Relaxed surfaces of Sr5Rh16O32 (Cm)

Miller indices refer to the conventional cell with roughly a = 10.6 Å, b = 12.3 Å, c = 11.5 Å, beta = 90.0°. A slab's termination, or an adsorbate's site, needn't be the most stable one. Unless it was free, the lattice is the bulk crystal's, which may come from another functional.

A (001) slab (64 O, 32 Rh and 10 Sr atoms), relaxed in r2SCAN with the first 40 atoms held:
106
Lattice="8.1234 0 0 2.3201 16.0803 0 0 0 26.7914" pbc="T T F"
O 8.102 0.025 11.593
O 5.228 1.023 11.638
O 2.299 2.04 11.607
O 7.524 3.012 11.638
O 4.614 4.052 11.556
O 1.761 5.032 11.636
O 6.936 6.056 11.607
O 4.051 7.016 11.636
O 9.262 8.065 11.593
O 6.388 9.064 11.638
O 3.459 10.08 11.607
O 8.684 11.052 11.638
O 5.774 12.092 11.556
O 2.921 13.073 11.636
O 8.096 14.096 11.607
O 5.211 15.056 11.636
Sr 3.412 0.739 13.328
Sr 8.065 4.768 13.328
Sr 4.572 8.779 13.328
Sr 9.225 12.808 13.328
Sr 7.066 1.221 13.48
Sr 3.603 5.22 13.478
Sr 8.226 9.261 13.48
Sr 4.763 13.26 13.478
O 5.246 0.931 15.169
O 2.398 1.927 15.233
O 7.612 2.981 15.169
O 4.716 3.935 15.213
O 1.774 4.946 15.166
O 7.033 5.942 15.233
O 4.135 6.991 15.166
O 1.233 7.956 15.183
O 6.406 8.972 15.169
O 3.558 9.967 15.233
O 8.772 11.021 15.169
O 5.876 11.975 15.213
O 2.934 12.986 15.166
O 8.194 13.982 15.233
O 5.295 15.031 15.166
O 2.393 15.996 15.183
Sr 8.101 0.023 8.011
O 0.579 1.695 9.545
O 3.454 14.767 9.538
O 8.682 15.749 9.544
O 5.781 2.705 9.592
O 2.878 3.693 9.59
O 5.226 5.721 9.594
O 2.295 6.732 9.644
O 7.524 7.711 9.6
O 1.737 9.735 9.605
O 6.945 10.74 9.633
O 4.042 11.722 9.595
O 6.378 13.752 9.59
O 3.466 0.678 9.68
O 8.118 4.71 9.693
O 4.63 8.714 9.691
O 9.28 12.739 9.674
Rh 6.936 1.371 10.545
Rh 4.048 2.38 10.544
Rh 6.354 4.375 10.544
Rh 3.476 5.377 10.489
Rh 8.113 9.39 10.504
Rh 5.207 10.407 10.546
Rh 7.52 12.41 10.546
Rh 4.637 13.395 10.496
Rh 1.728 0.352 10.597
Rh 1.167 3.374 10.564
Rh 8.686 6.402 10.556
Rh 5.803 7.373 10.557
Rh 2.872 8.394 10.557
Rh 2.319 11.388 10.555
Rh 9.849 14.414 10.598
Rh 6.94 15.404 10.562
Rh 0.658 1.594 16.25
Rh 2.386 6.626 16.201
Rh 7.592 7.623 16.208
Rh 1.815 9.661 16.208
Rh 7.012 10.675 16.246
Rh 3.531 14.683 16.241
Rh 8.766 15.659 16.249
Rh 3.54 0.602 16.311
Rh 5.848 2.615 16.251
Rh 2.965 3.594 16.261
Rh 8.176 4.599 16.302
Rh 5.301 5.62 16.26
Rh 4.723 8.644 16.303
Rh 4.116 11.646 16.257
Rh 9.347 12.662 16.311
Rh 6.455 13.668 16.257
O 7.022 1.27 17.106
O 3.54 5.294 17.128
O 4.692 13.34 17.115
O 1.786 0.253 17.202
O 4.131 2.283 17.217
O 1.229 3.255 17.178
O 6.43 4.268 17.207
O 5.89 7.291 17.207
O 8.179 9.319 17.224
O 5.298 10.331 17.192
O 2.387 11.301 17.206
O 7.589 12.321 17.199
O 9.936 14.348 17.198
O 7.036 15.332 17.172
O 8.775 6.307 17.26
O 2.949 8.298 17.261
Sr 1.187 8.01 18.783

A (201) slab (96 O, 48 Rh and 15 Sr atoms, net moment 0.1 μB), relaxed in r2SCAN with the first 69 atoms held:
159
Lattice="12.2812 0 0 6.1406 12.5403 0 0 0 29.9422" pbc="T T F"
Rh 10.752 4.444 12.092
Rh 13.811 4.444 12.092
Rh 4.612 4.475 12.13
Rh 7.669 4.475 12.13
O 6.141 3.187 12.483
O 12.281 3.276 12.537
O 12.281 11.463 12.531
O 3.085 3.301 12.58
O 9.196 3.301 12.58
O 9.194 11.495 12.578
O 15.368 11.495 12.578
O 6.141 11.551 12.588
Rh 7.682 10.289 12.985
Rh 10.739 10.32 13.017
Rh 13.823 10.32 13.017
Rh 16.88 10.289 12.985
O 6.141 8.969 13.368
O 9.215 9.014 13.391
O 12.281 8.995 13.382
O 15.347 9.014 13.391
Sr 9.204 6.629 14.013
Sr 15.359 6.629 14.013
O 4.626 4.678 14.207
O 7.655 4.678 14.207
O 10.763 4.687 14.191
O 13.8 4.687 14.191
Rh 6.141 3.271 14.515
Rh 12.281 3.315 14.525
Rh 3.083 3.325 14.55
Rh 9.198 3.325 14.55
O 1.536 2.051 14.935
O 4.598 2.077 14.928
O 7.683 2.077 14.928
O 10.745 2.051 14.935
Sr 0 0.002 14.951
O 7.649 10.489 15.01
O 10.769 10.455 15.014
O 13.793 10.455 15.014
O 16.914 10.489 15.01
Rh 6.141 9.175 15.386
Rh 12.281 9.217 15.394
Rh 9.224 9.263 15.43
Rh 15.338 9.263 15.43
O 4.579 7.854 15.749
O 7.703 7.854 15.749
O 10.716 7.861 15.741
O 13.846 7.861 15.741
Sr 6.141 5.907 15.943
Sr 12.281 5.92 15.918
O 6.141 3.514 16.543
O 12.281 3.545 16.567
O 3.073 3.559 16.569
O 9.208 3.559 16.569
Rh 4.611 2.221 16.923
Rh 7.67 2.221 16.923
Rh 1.529 2.251 16.961
Rh 10.752 2.251 16.961
O 12.281 0.963 17.314
O 3.055 1.077 17.411
O 6.141 1.052 17.368
O 9.226 1.077 17.411
O 6.141 9.239 17.362
O 9.228 9.271 17.409
O 12.281 9.327 17.419
O 15.335 9.271 17.409
Rh 4.598 8.096 17.848
Rh 7.683 8.096 17.848
Rh 10.74 8.066 17.816
Rh 13.823 8.066 17.816
O 3.06 1.003 7.703
O 9.221 1.003 7.703
O 12.281 1.026 7.716
O 6.141 1.146 7.869
Rh 1.522 0.006 8.205
Rh 10.759 0.006 8.205
Rh 10.74 12.521 8.189
Rh 13.822 12.521 8.189
O 6.141 11.213 8.535
O 9.199 11.186 8.527
O 12.281 11.221 8.518
O 15.363 11.186 8.527
Sr 9.213 8.798 9.127
Sr 15.35 8.798 9.127
O 10.746 6.93 9.452
O 13.817 6.93 9.452
O 4.613 6.951 9.45
O 7.669 6.951 9.45
Rh 6.141 5.64 9.723
Rh 12.281 5.599 9.712
Rh 3.068 5.651 9.769
Rh 9.213 5.651 9.769
Sr 6.141 2.266 10.147
O 4.614 4.31 10.089
O 7.667 4.31 10.089
O 10.731 4.378 10.09
O 13.831 4.378 10.09
O 1.517 0.106 10.174
O 4.632 0.131 10.159
O 7.649 0.131 10.159
O 10.764 0.106 10.174
Rh 6.141 11.407 10.545
Rh 12.281 11.376 10.538
Rh 9.199 11.445 10.581
Rh 15.363 11.445 10.581
O 7.72 10.083 10.904
O 10.714 10.076 10.907
O 13.848 10.076 10.907
O 16.842 10.083 10.904
Sr 6.141 8.181 11.072
Sr 12.281 8.162 11.099
O 12.281 5.736 11.673
O 3.077 5.768 11.712
O 6.141 5.752 11.687
O 9.204 5.768 11.712
O 6.141 6.776 18.232
O 12.281 6.764 18.22
O 9.211 6.797 18.27
O 15.352 6.797 18.27
Sr 3.07 4.373 18.858
Sr 9.211 4.373 18.858
O 1.507 2.451 19.045
O 4.641 2.467 19.037
O 7.641 2.467 19.037
O 10.774 2.451 19.045
Rh 3.059 1.137 19.4
Rh 6.141 1.125 19.363
Rh 9.222 1.137 19.4
Rh 12.281 1.08 19.362
Sr 12.281 10.268 19.767
O 7.692 12.425 19.764
O 10.749 12.407 19.772
O 13.814 12.407 19.772
O 16.87 12.425 19.764
O 4.621 8.16 19.852
O 7.66 8.16 19.852
O 10.778 8.224 19.856
O 13.784 8.224 19.856
Rh 12.281 6.842 20.163
Rh 6.141 6.888 20.174
Rh 9.207 6.936 20.231
Rh 15.355 6.936 20.231
O 4.586 5.604 20.497
O 7.696 5.604 20.497
O 10.732 5.587 20.5
O 13.83 5.587 20.5
Sr 12.281 3.728 20.815
Sr 6.141 3.754 20.822
O 3.054 1.316 21.424
O 6.141 1.346 21.422
O 9.227 1.316 21.424
O 12.281 1.332 21.402
Rh 4.586 0.01 21.741
Rh 7.695 0.01 21.741
Rh 7.677 12.515 21.732
Rh 16.885 12.515 21.732
O 12.281 11.398 22.06
O 6.141 11.501 22.222
O 9.206 11.509 22.215
O 15.357 11.509 22.215

A (001) slab (32 O, 16 Rh and 5 Sr atoms, net moment 2 μB), relaxed in r2SCAN with the first 20 atoms held:
53
Lattice="8.1234 0 0 -1.1601 8.0402 0 0 0 24.9369" pbc="T T F"
Sr 6.856 3.215 11.473
Sr 2.203 7.245 11.473
Sr 2.394 2.764 11.624
Sr 5.857 6.763 11.626
O 0.024 0.027 13.328
O 2.926 0.993 13.312
O 0.565 3.038 13.312
O 6.403 5.003 13.315
O 4.037 7.052 13.315
O 5.825 2.042 13.379
O 3.507 4.049 13.359
O 1.189 6.056 13.379
Rh 6.393 0.357 14.368
Rh 1.167 1.348 14.36
Rh 4.093 2.37 14.409
Rh 1.762 4.39 14.409
Rh 4.643 5.361 14.401
Rh -0.56 6.378 14.368
Rh 6.962 3.369 14.458
Rh 2.34 7.372 14.458
O 6.311 0.275 7.756
O 1.088 1.256 7.784
O 4.013 2.266 7.755
O 6.908 3.284 7.841
O 1.67 4.296 7.755
O 4.57 5.277 7.784
O -0.629 6.286 7.756
O 2.264 7.306 7.841
Rh 2.261 2.611 8.641
Rh 5.743 6.631 8.643
Rh 4.59 0.611 8.705
Rh 7.481 1.589 8.696
Rh 5.147 3.61 8.693
Rh -0.051 4.63 8.705
Rh 2.838 5.61 8.693
Rh 0.504 7.631 8.696
O 3.412 3.94 9.714
O 6.89 7.956 9.718
O 2.829 0.961 9.785
O 5.732 1.929 9.75
O 0.548 2.937 9.785
O 6.311 4.978 9.786
O 1.091 5.949 9.75
O 4.026 6.957 9.786
O 2.33 2.69 15.281
O 4.678 0.692 15.358
O 7.561 1.679 15.426
O 5.217 3.715 15.37
O 0.016 4.729 15.358
O 2.931 5.694 15.37
O 5.805 6.703 15.391
O 0.582 7.724 15.426
Sr 6.941 8.014 16.902

A (101) slab (96 O, 48 Rh and 15 Sr atoms), relaxed in r2SCAN with the first 53 atoms held:
159
Lattice="12.2812 0 0 0 15.5343 0 0 0 25.9261" pbc="T T F"
O 6.141 11.035 11.6
Rh 1.53 12.351 11.62
Rh 10.752 12.351 11.62
O 0 11.103 11.679
O 3.085 11.113 11.728
O 9.196 11.113 11.728
Rh 4.612 12.369 11.665
Rh 7.669 12.369 11.665
O 0 13.699 11.661
O 3.067 13.733 11.699
O 6.141 13.72 11.692
O 9.214 13.733 11.699
Sr 0 0.625 11.835
Sr 6.141 0.645 11.815
O 1.562 2.536 12.256
O 4.576 2.545 12.251
O 7.706 2.545 12.251
O 10.719 2.536 12.256
Rh 0 3.905 12.321
Rh 6.141 3.941 12.342
Rh 3.084 3.975 12.391
Rh 9.198 3.975 12.391
O 4.629 5.237 12.366
O 7.653 5.237 12.366
O 1.508 5.27 12.373
O 10.773 5.27 12.373
Sr 0 7.24 12.955
O 1.536 9.192 13.578
O 4.598 9.219 13.579
O 7.683 9.219 13.579
O 10.745 9.192 13.578
Rh 0 10.521 13.581
Rh 3.083 10.523 13.608
Rh 6.141 10.482 13.558
Rh 9.198 10.523 13.608
O 1.519 11.929 13.69
O 4.626 11.916 13.702
O 7.655 11.916 13.702
O 10.763 11.929 13.69
Sr 3.078 13.83 14.125
Sr 9.204 13.83 14.125
O 6.141 0.72 14.239
O 0 3.351 14.219
O 0 0.741 14.261
O 3.066 0.756 14.275
O 9.215 0.756 14.275
Rh 1.542 2.113 14.326
Rh 4.599 2.094 14.286
Rh 7.682 2.094 14.286
Rh 10.739 2.113 14.326
O 3.087 3.367 14.274
O 6.141 3.417 14.301
O 9.194 3.367 14.274
O 0 1.868 7.553
O 6.141 1.863 7.559
Rh 1.536 0.592 7.662
Rh 4.608 0.584 7.667
Rh 7.673 0.584 7.667
Rh 10.746 0.592 7.662
O 3.072 1.847 7.684
O 9.209 1.847 7.684
O 6.141 14.849 7.794
O 0 14.864 7.774
O 3.072 14.851 7.843
O 9.209 14.851 7.843
Sr 6.141 4.249 7.945
Sr 0 4.257 7.916
O 1.525 6.179 8.358
O 4.612 6.166 8.369
O 7.669 6.166 8.369
O 10.756 6.179 8.358
O 1.556 8.688 8.384
O 10.725 8.688 8.384
Rh 6.141 7.55 8.548
Rh 0 7.611 8.507
Rh 3.075 7.561 8.511
Rh 9.206 7.561 8.511
O 4.623 8.778 8.509
O 7.658 8.778 8.509
Sr 6.141 10.709 9.205
O 4.62 12.829 9.671
O 7.661 12.829 9.671
O 1.551 12.924 9.704
O 10.73 12.924 9.704
Rh 0 14.182 9.663
Rh 3.075 14.203 9.729
Rh 6.141 14.191 9.696
Rh 9.206 14.203 9.729
O 1.537 0.01 9.927
O 4.612 0.022 9.931
O 7.669 0.022 9.931
O 10.744 0.01 9.927
Sr 3.065 1.927 10.197
Sr 9.216 1.927 10.197
O 0 4.342 10.321
O 3.085 4.4 10.384
O 6.141 4.392 10.359
O 9.196 4.4 10.384
Rh 1.547 5.707 10.37
Rh 4.597 5.746 10.412
Rh 7.684 5.746 10.412
Rh 10.734 5.707 10.37
O 0 7.013 10.4
O 3.057 7.025 10.39
O 6.141 7.023 10.408
O 9.224 7.025 10.39
O 0 7.442 15.548
O 3.059 7.445 15.549
O 6.141 7.432 15.548
O 9.222 7.445 15.549
Rh 4.604 8.716 15.536
Rh 7.677 8.716 15.536
O 6.141 10.042 15.542
Rh 1.54 8.754 15.575
Rh 10.741 8.754 15.575
O 0 10.087 15.585
O 3.084 10.092 15.61
O 9.197 10.092 15.61
Sr 6.141 12.525 15.756
Sr 0 12.55 15.752
O 1.564 14.447 16.028
O 4.594 14.438 16.021
O 7.688 14.438 16.021
O 10.717 14.447 16.028
Rh 0 0.245 16.223
Rh 6.141 0.234 16.196
O 1.524 1.536 16.24
O 10.758 1.536 16.24
Rh 3.076 0.291 16.278
Rh 9.205 0.291 16.278
O 4.643 1.629 16.279
O 7.638 1.629 16.279
Sr 6.141 3.758 16.706
O 4.652 5.681 17.429
O 7.629 5.681 17.429
Rh 3.073 6.856 17.412
Rh 6.141 6.944 17.419
Rh 9.208 6.856 17.412
Rh 0 6.894 17.457
O 1.524 5.772 17.56
O 10.757 5.772 17.56
O 1.572 8.279 17.588
O 4.576 8.289 17.58
O 7.706 8.289 17.58
O 10.709 8.279 17.588
Sr 3.069 10.209 18.025
Sr 9.212 10.209 18.025
O 0 15.138 18.11
O 6.141 15.15 18.092
O 3.07 15.142 18.168
O 9.212 15.142 18.168
O 0 12.611 18.266
O 6.141 12.617 18.264
Rh 1.537 13.87 18.291
Rh 4.604 13.879 18.284
Rh 7.677 13.879 18.284
Rh 10.744 13.87 18.291
O 3.071 12.599 18.402
O 9.21 12.599 18.402

A (11-1) slab (64 O, 32 Rh and 10 Sr atoms, net moment 1.7 μB), relaxed in r2SCAN with the first 51 atoms held:
106
Lattice="8.1234 0 0 -1.1112 13.9756 0 0 0 30.0136" pbc="T T F"
O 3.454 5.448 11.928
Rh 2.389 11.318 11.976
Rh 5.19 4.428 12.246
O 4.086 10.201 12.378
O 6.97 3.561 12.467
O 3.566 12.783 12.596
O 6.364 6.117 12.728
Rh 5.282 11.839 12.864
Rh 0.01 5.03 13.075
Sr 5.906 8.656 13.121
O 7.036 10.8 13.198
O 6.457 13.433 13.332
O 1.722 4.039 13.365
O 1.139 6.655 13.538
Sr 2.252 8.812 13.602
Rh 0.056 12.406 13.676
Rh 2.878 5.588 13.879
O 1.815 11.346 13.994
O 4.619 4.685 14.12
O 4.068 7.269 14.349
O 1.214 13.902 14.253
Rh 2.982 13.039 14.481
Rh 5.791 6.176 14.721
O 4.713 12.009 14.81
O 5.22 0.624 15.025
O 7.541 5.191 15.022
O 6.941 7.811 15.188
Rh 5.851 13.657 15.267
Rh 0.562 6.802 15.512
O -0.547 12.531 15.661
O 2.305 5.902 15.76
O 0.011 1.149 15.891
O 1.731 8.454 16.019
Rh 1.762 0.233 16.127
Rh 3.472 7.369 16.366
Sr 1.282 10.996 16.416
O 2.396 13.155 16.458
O 2.935 1.771 16.639
O 5.219 6.357 16.661
O 4.616 8.987 16.818
Rh 4.643 0.789 16.923
Sr 5.745 11.135 16.871
Rh 6.374 7.961 17.143
O 5.292 13.672 17.261
O -0.031 6.925 17.449
O 5.817 2.346 17.479
Sr 6.95 4.644 17.452
O -0.559 9.603 17.636
Rh 7.564 1.352 17.772
Rh 1.155 8.473 18.029
O 1.189 0.359 18.083
O 2.47 9.174 7.759
Rh 4.205 8.541 7.945
O 5.877 7.498 8.213
O 5.396 9.985 8.498
Rh 7.084 8.943 8.816
O 0.596 7.821 9.32
O 0.161 10.477 9.316
O 3.04 3.818 9.631
Rh 1.822 9.448 9.577
Sr 2.443 6.238 9.784
Rh 4.66 2.703 9.92
O 3.642 8.416 9.852
O 6.389 1.735 10.147
O 2.998 11.008 10.103
O 5.78 4.25 10.233
Sr 6.88 6.425 10.245
Rh 4.736 10.098 10.395
Rh 7.544 3.225 10.657
O 6.498 9.021 10.697
O 5.877 11.682 10.93
Sr 8.033 0.093 11.047
O 1.078 2.271 11.062
O 0.63 4.918 11.069
Rh -0.479 10.674 11.221
Rh 2.299 3.74 11.454
O 1.254 9.68 11.539
O 0.616 12.302 11.718
O 4.069 2.827 11.757
O 0.589 2.988 18.274
O 2.899 7.533 18.274
O 2.284 10.108 18.471
Rh 2.396 2.067 18.566
Rh 4.01 9.095 18.796
O 4.03 0.895 18.945
O 3.599 3.477 18.915
O 5.788 8.206 19.016
O 5.17 10.775 19.314
Rh 5.24 2.612 19.353
Rh 6.93 9.701 19.609
O 6.985 1.557 19.779
O 6.493 4.049 19.805
Sr 4.788 13.361 19.771
O 0.546 8.794 19.895
Rh 0.046 3.034 20.155
O -0.092 11.371 20.176
Sr 1.115 13.522 20.22
O 1.673 1.912 20.393
Rh 1.727 10.339 20.441
O 3.39 9.316 20.695
O 2.959 11.956 20.701
Rh 4.591 10.839 21.198
O 6.273 9.794 21.512
O 5.797 12.293 21.794
Rh -0.665 11.232 22.077
O 1.074 10.615 22.258

A (13-1) slab (96 O, 48 Rh and 15 Sr atoms, net moment 0.1 μB), relaxed in r2SCAN with the first 61 atoms held:
159
Lattice="13.963 0 0 -5.271 14.7209 0 0 0 26.519" pbc="T T F"
Rh -2.938 10.776 11.277
O 3.511 11.975 11.343
Sr 2.734 14.276 11.32
O 3.887 0.607 11.436
O 2.192 5.435 11.458
O -2.723 8.772 11.538
Sr -1.958 6.469 11.58
Rh 3.71 9.977 11.6
Rh -1.249 13.355 11.735
O 5.17 14.563 11.824
O 5.563 3.172 11.89
Sr 4.7 5.572 11.892
O 3.809 7.974 11.907
O -1.026 11.271 12.008
Rh 5.379 12.474 12.069
Rh 5.638 1.164 12.211
O 12.148 2.313 12.245
O 5.487 10.494 12.334
O 7.215 5.671 12.361
Rh 12.376 0.287 12.503
O 0.585 13.87 12.461
Rh 7.392 3.661 12.623
O -0.198 4.901 12.681
O 9.019 8.137 12.776
O 7.113 13.06 12.849
O 7.568 1.598 12.887
Rh 0.028 2.819 12.962
Rh 9.04 6.196 13.11
Sr 0.749 9.715 13.119
O 1.49 7.406 13.162
O 0.163 0.848 13.28
O -3.401 10.739 13.264
Sr 10.001 1.882 13.377
O 9.246 4.189 13.353
Rh 1.676 5.403 13.426
Rh 10.745 8.731 13.539
O 3.18 9.986 13.632
O 1.733 3.453 13.745
O -1.625 13.248 13.671
O 10.933 6.673 13.827
Rh 3.354 7.924 13.886
Rh -1.591 11.287 14.003
O 4.876 12.447 14.048
O 3.518 5.91 14.125
O 5.244 1.092 14.164
O -1.384 9.26 14.261
Rh 5.096 10.419 14.289
Rh 0.097 13.836 14.44
O 11.773 0.324 14.484
O 7.009 3.548 14.56
O 5.102 8.47 14.63
O 0.31 11.75 14.693
Rh 6.696 12.99 14.78
Rh 7.031 1.607 14.896
Sr -1.26 5.107 14.939
O -0.483 2.805 14.963
O 8.585 6.158 15.056
O 6.889 10.986 15.078
Rh -0.284 0.807 15.22
Sr 2.739 12.02 15.199
O 1.975 14.324 15.158
O -1.056 6.286 7.57
O 8.052 9.716 7.79
Rh -0.698 4.354 7.925
Sr -1.845 8.507 7.89
Rh 8.103 7.833 8.214
O -0.773 2.483 8.344
O 0.455 8.95 8.286
O -4.405 12.4 8.353
O 8.404 5.867 8.527
Rh 0.668 6.912 8.472
Rh 9.565 10.47 8.636
O 2.262 11.401 8.63
O 2.665 0.072 8.739
Sr 0.322 0.163 8.761
O 0.945 4.91 8.802
O 9.878 8.363 8.818
Rh 2.353 9.459 8.915
Rh -2.603 12.863 9.048
O 3.86 13.978 9.148
O 4.422 2.532 9.178
O 2.43 7.49 9.201
O -2.381 10.748 9.242
Sr 9.993 4.125 9.389
Rh 3.945 12.019 9.398
Rh 4.354 0.679 9.534
O 4.132 10.022 9.643
O 10.743 1.845 9.655
Sr 0.048 11.112 9.692
O -0.712 13.377 9.739
O 5.904 5.147 9.814
Rh 5.545 14.607 9.869
Rh 6.019 3.18 9.959
O -1.571 4.457 10.059
O 7.577 7.735 10.081
O 5.723 12.627 10.092
O 6.204 1.152 10.238
Rh 12.565 2.396 10.249
Rh 7.665 5.738 10.34
O 0.194 6.894 10.376
O 12.742 0.382 10.518
O 7.91 3.731 10.63
O 9.258 10.232 10.572
Rh 0.385 4.862 10.692
Rh 9.383 8.257 10.832
O 1.817 9.487 10.821
O 0.421 2.892 10.996
O -3.007 12.764 10.96
O 9.564 6.194 11.072
Rh 2.006 7.434 11.159
Rh 8.71 4.173 15.354
O 1.181 5.393 15.448
O 10.301 8.69 15.517
Sr 9.444 11.056 15.531
O 8.514 13.53 15.526
O 8.926 2.097 15.677
Rh 1.364 3.338 15.682
Rh 10.355 6.699 15.824
O 1.476 1.358 15.932
O 2.862 7.851 15.87
O -2.034 11.18 15.991
O 10.537 4.685 16.134
Rh 3.127 5.854 16.146
Rh -1.792 9.175 16.266
O 4.549 10.44 16.273
O 3.166 3.858 16.431
O -1.614 7.108 16.441
O -0.278 13.693 16.4
Rh 4.759 8.384 16.546
Rh -0.134 11.711 16.633
Sr 10.692 0.464 16.813
O 4.806 6.494 16.777
O 0.035 9.745 16.772
O 6.246 12.932 16.805
O 6.6 1.562 16.852
Rh 6.417 10.901 16.995
Sr 0.792 7.475 17.115
Rh 1.501 14.281 17.095
O 13.124 0.841 17.283
O 8.294 4.08 17.31
O 6.344 9.039 17.321
O 1.556 12.335 17.353
Rh 8.137 13.419 17.465
Rh 8.38 2.105 17.577
O 8.206 11.485 17.637
O 0.848 3.282 17.697
O 9.816 6.637 17.724
O 8.474 0.156 17.845
Rh 1.165 1.187 17.89
Rh 10.054 4.636 18.035
O 2.378 5.765 17.998
O -2.33 8.932 18.124
O 10.274 2.603 18.22
Rh 2.639 3.826 18.291
O -4.21 14.073 18.252
Rh -2.439 7.142 18.573
O 2.686 1.935 18.707
Sr 12.574 3.007 18.66
O 11.819 5.223 18.896

A (13-1) slab (96 O, 48 Rh and 15 Sr atoms, net moment 2.1 μB), relaxed in r2SCAN with the first 65 atoms held:
159
Lattice="13.963 0 0 -5.271 14.7209 0 0 0 27.4023" pbc="T T F"
O 9.575 6.198 11.529
Rh 1.998 7.438 11.615
Rh -2.938 10.776 11.732
O 3.511 11.975 11.799
Sr 2.734 14.276 11.775
O 3.887 0.607 11.892
O 2.192 5.435 11.914
Sr -1.958 6.469 12.035
O -2.723 8.772 11.994
Rh 3.71 9.977 12.056
Rh -1.249 13.355 12.19
O 5.563 3.172 12.346
Sr 4.7 5.572 12.348
O 5.17 14.563 12.279
O 3.809 7.974 12.363
O -1.026 11.271 12.463
Rh 5.379 12.474 12.525
Rh 5.638 1.164 12.666
O 12.148 2.313 12.701
O 7.215 5.671 12.816
O 5.487 10.494 12.79
O 0.585 13.87 12.916
Rh 12.376 0.287 12.958
Rh 7.392 3.661 13.078
O -0.198 4.901 13.137
O 9.019 8.137 13.232
O 7.568 1.598 13.342
O 7.113 13.06 13.305
Rh 0.028 2.819 13.417
Rh 9.04 6.196 13.565
O 1.49 7.406 13.617
Sr 0.749 9.715 13.575
O 0.163 0.848 13.735
O -3.401 10.739 13.719
Sr 10.001 1.882 13.832
O 9.246 4.189 13.809
Rh 1.676 5.403 13.882
Rh 10.745 8.731 13.994
O 3.18 9.986 14.087
O -1.625 13.248 14.127
O 1.733 3.453 14.2
O 10.933 6.673 14.283
Rh 3.354 7.924 14.342
Rh -1.591 11.287 14.458
O 4.876 12.447 14.503
O 5.244 1.092 14.619
O 3.518 5.91 14.581
O -1.384 9.26 14.717
Rh 5.096 10.419 14.745
O 11.773 0.324 14.939
Rh 0.097 13.836 14.895
O 7.009 3.548 15.015
O 5.102 8.47 15.085
O 0.31 11.75 15.148
Rh 6.696 12.99 15.235
Rh 7.031 1.607 15.352
O -0.483 2.805 15.418
Sr -1.26 5.107 15.395
O 8.585 6.158 15.511
O 6.889 10.986 15.533
O 1.975 14.324 15.613
Rh -0.284 0.807 15.675
Sr 2.739 12.02 15.655
Rh 8.72 4.185 15.81
O 1.176 5.393 15.899
O 11.23 3.837 7.782
Rh 11.431 1.853 8.058
O -1.053 6.375 8.063
Sr -1.941 8.574 8.268
Rh -0.957 4.426 8.351
O 6.465 14.649 8.442
O -4.317 12.386 8.722
O -0.795 2.414 8.765
O 0.414 9.017 8.751
Rh 0.613 6.989 8.949
Rh 9.667 10.494 9.148
O 2.287 11.423 9.113
Sr -5.064 14.691 9.115
O 2.675 0.088 9.194
O 0.733 4.989 9.163
O 9.961 8.464 9.369
Rh 2.339 9.478 9.378
Rh -2.554 12.9 9.488
O 4.402 2.559 9.63
O 2.405 7.502 9.646
O -2.399 10.776 9.652
O 3.914 13.977 9.677
O 10.779 1.834 9.917
Sr 10.013 4.174 9.919
Rh 3.988 12.007 9.864
Rh 4.346 0.707 9.993
O 4.13 10.008 10.098
Sr 0.054 11.122 10.148
O 5.853 5.184 10.228
O -0.68 13.404 10.211
Rh 5.683 14.524 10.219
Rh 5.992 3.213 10.409
O -1.562 4.43 10.566
O 7.623 7.666 10.586
O 5.801 12.574 10.569
O 6.195 1.178 10.688
Rh 12.627 2.391 10.745
Rh 7.571 5.817 10.881
O 0.184 6.891 10.854
O 12.782 0.38 10.996
O 9.23 10.229 11.02
O 7.874 3.739 11.061
Rh 0.381 4.855 11.143
Rh 9.33 8.261 11.235
O 1.809 9.49 11.283
O -2.998 12.768 11.398
O 0.449 2.887 11.466
O 10.268 8.716 15.964
Sr 9.434 11.094 15.956
O 8.506 13.529 15.997
O 8.939 2.106 16.12
Rh 1.413 3.32 16.178
Rh 10.333 6.717 16.281
O 2.853 7.824 16.341
O 1.519 1.343 16.353
O -2.051 11.203 16.434
Rh 3.23 5.753 16.536
O 10.544 4.702 16.552
Rh -1.877 9.209 16.692
O 4.532 10.411 16.728
O 3.141 3.917 16.816
O -0.304 13.74 16.857
O -1.693 7.157 17.008
Rh 4.747 8.388 17.007
Rh -0.212 11.8 17.205
O 6.21 12.916 17.248
Sr 10.715 0.474 17.28
O 6.629 1.591 17.319
O 4.727 6.491 17.36
Rh 6.403 10.884 17.449
O -0.037 9.747 17.508
Sr 0.782 7.424 17.59
Rh 1.506 14.31 17.55
O 1.582 12.361 17.739
O 13.171 0.799 17.799
O 8.336 4.101 17.771
O 6.338 9.034 17.784
Rh 8.11 13.356 17.94
Rh 8.424 2.118 18.026
O 0.814 3.113 18.072
O 8.196 11.437 18.087
Rh 1.125 1.093 18.238
O 9.987 6.578 18.241
O 8.484 0.17 18.285
Rh 10.134 4.608 18.461
O 10.354 2.58 18.65
O -2.394 9.136 18.641
O -4.216 14 18.684
Rh -2.18 7.156 18.936
O -0.73 11.651 19.046
Sr 12.704 3.003 19.175
O 11.899 5.193 19.204
Rh -0.727 9.792 19.36
O -0.454 7.826 19.673
